Relaxed surfaces of Sc4AgAl3 (Pmmm)

Miller indices refer to the conventional cell with roughly a = 3.4 Å, b = 4.8 Å, c = 9.6 Å. A slab's termination, or an adsorbate's site, needn't be the most stable one. Unless it was free, the lattice is the bulk crystal's, which may come from another functional.

A (001) slab (4 Ag, 12 Al and 16 Sc atoms), relaxed in r2SCAN with the first 16 atoms held:
32
Lattice="5.871 0 0 1.9206 5.548 0 0 0 31.6709" pbc="T T F"
Sc 1.948 1.387 12.229
Al 4.883 1.387 12.229
Al 2.908 4.161 12.229
Sc 5.844 4.161 12.229
Sc 0 0 14.633
Ag 2.936 0 14.633
Ag 0.96 2.774 14.633
Sc 3.896 2.774 14.633
Sc 1.948 1.387 17.038
Al 4.883 1.387 17.038
Al 2.908 4.161 17.038
Sc 5.844 4.161 17.038
Sc 0 0 19.427
Al 2.936 0 19.427
Al 0.96 2.774 19.427
Sc 3.896 2.774 19.427
Sc 2.484 1.769 7.24
Sc 5.923 4.218 7.449
Al 5.434 1.396 7.5
Al 3.097 4.678 7.5
Al 2.666 0.101 9.705
Al 0.968 2.486 9.705
Sc 3.939 2.805 9.831
Sc 7.539 5.368 9.921
Sc 1.948 1.387 21.781
Sc 5.842 4.16 21.781
Al 4.885 1.385 21.858
Al 2.907 4.163 21.858
Ag 6.829 2.773 24.002
Ag 4.854 5.547 24.002
Sc 3.894 2.773 24.213
Sc 7.79 5.547 24.215

A (010) slab (3 Ag, 9 Al and 12 Sc atoms), relaxed in r2SCAN with the first 8 atoms held:
24
Lattice="3.4053 0 0 0 9.5876 0 0 0 26.8563" pbc="T T F"
Sc 0 0 12.233
Al 1.703 2.404 12.233
Sc 0 4.794 12.233
Al 1.703 7.183 12.233
Ag 1.703 0 14.624
Sc 0 2.405 14.624
Al 1.703 4.794 14.624
Sc 0 7.183 14.624
Sc 0 4.794 7.246
Sc 0 0 7.408
Al 1.703 2.449 7.464
Al 1.703 7.138 7.464
Al 1.703 4.794 9.696
Ag 1.703 0 9.87
Sc 0 2.393 9.885
Sc 0 7.195 9.885
Sc 0 0 17.022
Sc 0 4.794 16.964
Al 1.703 2.393 17.083
Al 1.703 7.195 17.083
Ag 1.703 0 19.235
Al 1.703 4.794 19.375
Sc 0 2.456 19.473
Sc 0 7.132 19.473

A (112) slab (5 Ag, 15 Al and 20 Sc atoms), relaxed in r2SCAN:
40
Lattice="5.871 0 0 -1.9206 11.0771 0 0 0 24.5115" pbc="T T F"
Sc 3.304 2.345 7.2
Sc -0.391 7.887 7.386
Al 0.734 10.556 7.428
Sc 3.781 10.988 7.391
Al 0.36 2.708 7.472
Al 4.672 4.977 7.487
Sc 1.802 5.347 7.518
Ag 2.539 8.279 7.679
Al 4.786 1.594 9.647
Al 3.144 3.959 9.738
Al -0.898 9.558 9.704
Sc 1.812 1.305 9.831
Sc 3.775 6.82 9.849
Sc 2.053 9.845 9.891
Sc 0.18 4.233 9.968
Ag 0.873 7.179 9.963
Sc 4.019 2.702 12.221
Al 2.744 8.324 12.197
Al 1.097 2.715 12.314
Sc 1.921 5.52 12.256
Ag 4.856 5.52 12.256
Sc -0.178 8.337 12.291
Al 0.96 11.058 12.256
Sc 3.896 11.058 12.256
Ag 2.968 3.86 14.548
Sc 3.661 6.806 14.544
Sc 1.788 1.194 14.621
Sc 0.067 4.22 14.662
Sc 2.029 9.735 14.681
Al 4.74 1.481 14.807
Al 0.697 7.08 14.774
Al -0.945 9.446 14.865
Ag 1.303 2.76 16.833
Sc 2.039 5.692 16.993
Al -0.831 6.062 17.025
Al 3.481 8.331 17.04
Sc 0.061 0.052 17.121
Al 3.107 0.484 17.083
Sc 4.232 3.153 17.126
Sc 0.537 8.695 17.311

A (100) slab (4 Ag, 12 Al and 16 Sc atoms), relaxed in r2SCAN with the first 16 atoms held:
32
Lattice="4.7825 0 0 0 9.5876 0 0 0 26.8187" pbc="T T F"
Sc 0 0 10.855
Sc 2.391 2.405 10.855
Sc 0 4.794 10.855
Sc 2.391 7.183 10.855
Ag 2.391 0 12.558
Al 0 2.404 12.558
Al 2.391 4.794 12.558
Al 0 7.183 12.558
Sc 0 0 14.261
Sc 2.391 2.405 14.261
Sc 0 4.794 14.261
Sc 2.391 7.183 14.261
Ag 2.391 0 15.963
Al 0 2.404 15.963
Al 2.391 4.794 15.963
Al 0 7.183 15.963
Sc 0 0 7.485
Sc 2.391 2.411 7.489
Sc 0 4.794 7.495
Sc 2.391 7.176 7.489
Ag 2.391 0 9.134
Al 0 2.397 9.106
Al 2.391 4.794 9.117
Al 0 7.191 9.106
Sc 0 4.794 17.638
Sc 0 0 17.737
Sc 2.391 2.38 17.691
Sc 2.391 7.208 17.691
Al 2.391 4.794 19.191
Ag 2.391 0 19.308
Al 0 2.521 19.259
Al 0 7.066 19.259
